Relaxed structures: Pnma LaScO3(001) on Fd-3m Ge(110)

1 cell of LaScO3(001) on 2 of Ge(110), with [100] along [001]; the film is strained by −1.0% and −2.2% in the plane and +1.3% along its normal. The learned potential PET-MAD placed the film on the substrate, for up to three pairs of terminations. DFT then relaxed up to 6 Å on each side of the interface, with the rest of the substrate held and the rest of the film rigid, and the same atoms of each slab alone.

The interface (44 Ge, 4 H, 14 La, 42 O and 14 Sc atoms), relaxed in r2SCAN+rVV10:
118
Lattice="0 5.658 0 -8.0016 0 0 0 0 56" pbc="T T F"
H -7.991 1.942 6.98
H -3.99 1.942 6.98
H -6 5.136 6.977
H -1.999 5.136 6.977
Ge -7.998 2.852 8.222
Ge -3.997 2.852 8.222
Ge -5.997 4.229 8.222
Ge -1.997 4.229 8.222
Ge -5.998 0.001 10.194
Ge -1.997 0.001 10.194
Ge -7.998 1.418 10.193
Ge -3.997 1.418 10.193
Ge -8 2.829 12.196
Ge -3.999 2.829 12.196
Ge -5.999 4.246 12.196
Ge -1.998 4.246 12.196
Ge -6.001 0 14.197
Ge -2 0 14.197
Ge -4.001 1.415 14.197
Ge 0 1.415 14.197
Ge -4.001 2.829 16.197
Ge 0 2.829 16.197
Ge -6.001 4.244 16.197
Ge -2 4.244 16.197
Ge -6.001 0 18.197
Ge -2 0 18.197
Ge -4.001 1.415 18.197
Ge 0 1.415 18.197
Ge -4.001 2.829 20.198
Ge 0 2.829 20.198
Ge -6.001 4.244 20.198
Ge -2 4.244 20.198
Ge -6.001 0 22.198
Ge -2 0 22.198
Ge -4.001 1.415 22.198
Ge 0 1.415 22.198
Ge -7.997 2.837 24.198
Ge -4.005 2.837 24.198
Ge -2 4.248 24.203
Ge -6.001 4.257 24.197
Ge -1.999 0.003 26.201
Ge -7.994 1.399 26.186
Ge -4.006 1.398 26.186
Ge -6 5.62 26.228
Ge -3.94 2.947 28.101
Ge -0.051 2.948 28.101
Ge -1.997 4.483 28.339
Ge -5.997 4.395 28.363
O -3.811 2.011 29.778
O -0.162 2.012 29.779
La -5.986 1.047 30.608
La -1.985 0.82 30.922
O -5.983 3.355 31.098
Sc -7.978 3.703 31.057
Sc -3.987 3.702 31.057
O -1.982 3.881 31.469
O -7.68 5.569 31.873
O -4.288 5.567 31.872
O -7.861 2.726 32.814
O -4.102 2.725 32.814
O -1.983 0.92 33.259
La -5.981 3.868 33.737
Sc -7.99 0.876 33.767
Sc -3.978 0.875 33.767
La -1.982 3.481 33.885
O -5.984 0.74 34.243
O -3.632 4.881 34.997
O -0.332 4.886 35.001
O -3.565 2.004 35.471
O -0.415 2.015 35.462
O -5.978 3.487 36.083
La -1.984 0.628 36.608
La -5.979 1.055 36.711
Sc -7.981 3.67 36.657
Sc -3.979 3.669 36.659
O -1.984 3.846 37.232
O -4.4 5.334 37.849
O -7.552 5.328 37.855
O -7.548 2.497 38.331
O -4.396 2.505 38.34
O -1.983 1.012 38.957
Sc -7.982 0.842 39.531
Sc -3.981 0.842 39.53
La -5.977 3.885 39.479
La -1.982 3.456 39.581
O -5.98 0.659 40.105
O -3.563 4.833 40.719
O -0.406 4.841 40.724
O -3.565 2.004 41.216
O -0.415 2.015 41.208
O -5.978 3.487 41.828
La -1.984 0.628 42.353
Sc -7.981 3.67 42.402
Sc -3.979 3.669 42.404
La -5.979 1.055 42.456
O -1.984 3.846 42.977
O -7.552 5.328 43.6
O -4.4 5.334 43.594
O -7.528 2.495 44.057
O -4.434 2.498 44.063
O -1.979 1.026 44.703
La -5.981 3.872 45.25
Sc -7.987 0.866 45.275
Sc -3.974 0.865 45.275
La -1.979 3.459 45.298
O -5.981 0.615 45.84
O -3.628 4.78 46.365
O -0.338 4.786 46.371
O -3.646 2.089 46.91
O -0.309 2.095 46.908
O -5.979 3.499 47.993
La -5.978 0.99 48.143
Sc -3.898 3.898 48.114
Sc -0.059 3.9 48.115
La -1.977 1.013 48.309
O -1.979 3.383 48.732
O -7.901 0.047 49.007
O -4.053 0.047 49.005

The strained slab of Pnma LaScO3(001) alone (14 La, 42 O and 14 Sc atoms), relaxed in r2SCAN+rVV10:
70
Lattice="0 5.658 0 -8.0016 0 0 0 0 32" pbc="T T F"
O -3.907 1.618 6.519
O -0.051 1.617 6.519
O -5.979 3.927 6.813
La -5.98 0.66 7.217
La -1.979 0.662 7.386
Sc -7.9 3.429 7.403
Sc -4.058 3.429 7.403
O -1.978 3.791 7.548
O -7.684 5.223 8.611
O -4.277 5.224 8.609
O -7.62 2.53 9.145
O -4.334 2.531 9.147
O -1.978 1.032 9.69
La -5.977 3.858 10.227
Sc -7.975 0.808 10.252
Sc -3.983 0.808 10.252
La -1.976 3.473 10.252
O -5.979 0.649 10.804
O -3.536 4.816 11.457
O -0.417 4.821 11.462
O -3.561 1.982 11.938
O -0.411 1.992 11.931
O -5.974 3.464 12.551
La -1.98 0.605 13.075
Sc -7.976 3.647 13.125
Sc -3.975 3.647 13.127
La -5.975 1.032 13.179
O -1.98 3.823 13.7
O -7.548 5.306 14.323
O -4.396 5.311 14.317
O -7.544 2.475 14.799
O -4.392 2.483 14.808
O -1.979 0.99 15.425
La -5.972 3.862 15.947
Sc -7.978 0.819 15.998
Sc -3.977 0.819 15.998
La -1.977 3.434 16.049
O -5.975 0.636 16.573
O -3.559 4.811 17.187
O -0.402 4.818 17.192
O -3.561 1.982 17.684
O -0.411 1.992 17.676
O -5.974 3.464 18.296
La -1.98 0.605 18.82
La -5.975 1.032 18.924
Sc -7.976 3.647 18.87
Sc -3.975 3.647 18.872
O -1.98 3.823 19.445
O -7.548 5.306 20.068
O -4.396 5.311 20.062
O -7.524 2.472 20.525
O -4.43 2.475 20.532
O -1.975 1.003 21.171
Sc -7.983 0.843 21.743
Sc -3.97 0.842 21.743
La -5.977 3.85 21.718
La -1.975 3.436 21.766
O -5.976 0.592 22.308
O -3.624 4.757 22.833
O -0.333 4.763 22.839
O -3.641 2.066 23.378
O -0.304 2.072 23.376
O -5.975 3.477 24.461
La -5.973 0.967 24.611
Sc -3.893 3.876 24.582
Sc -0.054 3.877 24.583
La -1.972 0.99 24.777
O -1.974 3.36 25.2
O -7.897 0.025 25.475
O -4.049 0.025 25.473

The interface (44 Ge, 4 H, 14 La, 42 O and 14 Sc atoms), relaxed in r2SCAN+rVV10:
118
Lattice="0 5.658 0 -8.0016 0 0 0 0 56" pbc="T T F"
H -7.991 1.942 7.001
H -3.99 1.942 7.001
H -6 5.136 6.997
H -1.999 5.136 6.997
Ge -7.998 2.852 8.243
Ge -3.997 2.852 8.243
Ge -5.997 4.229 8.243
Ge -1.997 4.229 8.243
Ge -5.998 0.001 10.215
Ge -1.997 0.001 10.215
Ge -7.998 1.418 10.214
Ge -3.997 1.418 10.214
Ge -8 2.829 12.217
Ge -3.999 2.829 12.217
Ge -5.999 4.246 12.217
Ge -1.998 4.246 12.217
Ge -6.001 0 14.217
Ge -2 0 14.217
Ge -4.001 1.415 14.217
Ge 0 1.415 14.217
Ge -4.001 2.829 16.218
Ge 0 2.829 16.218
Ge -6.001 4.244 16.218
Ge -2 4.244 16.218
Ge -6.001 0 18.218
Ge -2 0 18.218
Ge -4.001 1.415 18.218
Ge 0 1.415 18.218
Ge -4.001 2.829 20.219
Ge 0 2.829 20.219
Ge -6.001 4.244 20.219
Ge -2 4.244 20.219
Ge -6.001 0 22.219
Ge -2 0 22.219
Ge -4.001 1.415 22.219
Ge 0 1.415 22.219
Ge -3.975 2.807 24.228
Ge -0.026 2.861 24.196
Ge -5.974 4.204 24.182
Ge -2.026 4.283 24.274
Ge -7.967 1.31 26.08
Ge -5.966 5.627 26.138
Ge -2.033 0.036 26.339
Ge -4.041 1.47 26.28
Ge -7.815 2.844 27.921
Ge -2.008 3.944 28.132
Ge -4.218 2.828 28.316
Ge -6.075 4.539 28.285
O -7.748 2.083 29.653
O -3.856 0.215 29.998
O -1.623 4.286 30.007
La -1.814 1.083 30.693
La -5.728 1.151 30.725
Sc -7.651 3.907 30.809
Sc -3.68 4.07 30.812
O -5.65 3.815 31.353
O -7.997 5.586 31.895
O -3.157 2.487 32.19
O -0.002 2.756 32.429
O -3.062 5.216 32.371
O -5.621 1.206 33.117
Sc -7.644 1.048 33.638
Sc -3.608 1.019 33.673
La -5.63 3.682 33.744
La -1.606 3.959 33.656
O -1.61 1.016 34.251
O -7.263 5.035 34.818
O -4.102 5.101 34.949
O -4.062 2.245 35.348
O -7.212 2.235 35.356
O -1.624 3.717 35.969
La -5.631 0.858 36.493
Sc -7.626 3.9 36.544
Sc -3.626 3.9 36.542
La -1.625 1.286 36.596
O -5.631 4.076 37.117
O -3.197 5.559 37.741
O -0.045 5.565 37.734
O -3.193 2.728 38.216
O -0.041 2.736 38.226
O -5.63 1.243 38.842
Sc -7.628 1.072 39.416
Sc -3.627 1.072 39.416
La -1.622 4.115 39.365
La -5.628 3.687 39.467
O -1.625 0.889 39.991
O -7.21 5.064 40.604
O -4.053 5.071 40.609
O -7.212 2.235 41.101
O -4.062 2.245 41.093
O -1.624 3.717 41.714
La -5.631 0.858 42.238
La -1.625 1.286 42.341
Sc -7.626 3.9 42.289
Sc -3.626 3.9 42.287
O -5.631 4.076 42.863
O -3.197 5.559 43.486
O -0.045 5.565 43.48
O -3.14 2.716 43.902
O -0.044 2.763 43.987
O -5.643 1.199 44.567
Sc -3.639 1.086 45.131
La -1.623 4.113 45.139
Sc -7.618 1.111 45.155
La -5.629 3.771 45.203
O -1.63 0.925 45.684
O -7.346 5.005 46.256
O -4.179 2.466 46.524
O -3.979 5.213 46.524
O -7.257 2.253 46.909
O -1.622 3.774 47.769
La -1.524 1.163 48.011
Sc -3.703 3.613 48.035
Sc -7.549 4.079 48.011
La -5.546 0.915 48.087
O -5.58 4.112 48.533
O -7.726 0.221 48.942
O -3.539 1.791 48.995

The strained slab of Pnma LaScO3(001) alone (14 La, 42 O and 14 Sc atoms), relaxed in r2SCAN+rVV10:
70
Lattice="0 5.658 0 -8.0016 0 0 0 0 33.6" pbc="T T F"
O -3.715 0.348 7.223
O -7.531 1.928 7.26
O -1.68 3.694 7.689
La -1.706 1.226 8.141
La -5.726 1.003 8.21
Sc -7.712 3.725 8.184
Sc -3.559 4.189 8.166
O -5.637 4.002 8.444
O -7.995 5.541 9.305
O -3.319 2.582 9.669
O -3.098 5.324 9.698
O -7.916 2.782 9.936
O -5.634 1.183 10.541
La -5.628 3.7 11.048
La -1.626 4.019 11.014
Sc -7.643 1.033 11.061
Sc -3.623 1.056 11.085
O -1.619 0.976 11.628
O -7.233 5.025 12.217
O -4.102 5.073 12.303
O -7.216 2.23 12.741
O -4.067 2.241 12.733
O -1.628 3.713 13.354
La -5.636 0.854 13.878
Sc -7.63 3.895 13.929
Sc -3.63 3.896 13.927
La -1.629 1.281 13.981
O -5.635 4.071 14.503
O -3.202 5.554 15.126
O -0.05 5.56 15.119
O -3.198 2.723 15.601
O -0.046 2.731 15.611
O -5.635 1.238 16.227
La -1.627 4.11 16.75
Sc -7.633 1.067 16.801
Sc -3.632 1.067 16.801
La -5.633 3.682 16.852
O -1.63 0.885 17.376
O -7.215 5.059 17.989
O -4.058 5.066 17.994
O -7.216 2.23 18.486
O -4.067 2.241 18.478
O -1.628 3.713 19.099
La -5.636 0.854 19.623
La -1.629 1.281 19.727
Sc -7.63 3.895 19.674
Sc -3.63 3.896 19.672
O -5.635 4.071 20.248
O -3.202 5.554 20.871
O -0.05 5.56 20.865
O -3.145 2.711 21.288
O -0.049 2.758 21.372
O -5.648 1.194 21.952
Sc -7.623 1.107 22.54
Sc -3.644 1.081 22.516
La -1.628 4.109 22.524
La -5.634 3.766 22.588
O -1.635 0.92 23.069
O -7.351 5 23.642
O -4.184 2.461 23.909
O -3.984 5.208 23.909
O -7.261 2.248 24.294
O -1.627 3.769 25.154
La -1.529 1.158 25.396
Sc -3.707 3.608 25.42
Sc -7.554 4.074 25.396
La -5.55 0.91 25.472
O -5.584 4.108 25.918
O -7.73 0.216 26.327
O -3.544 1.786 26.38
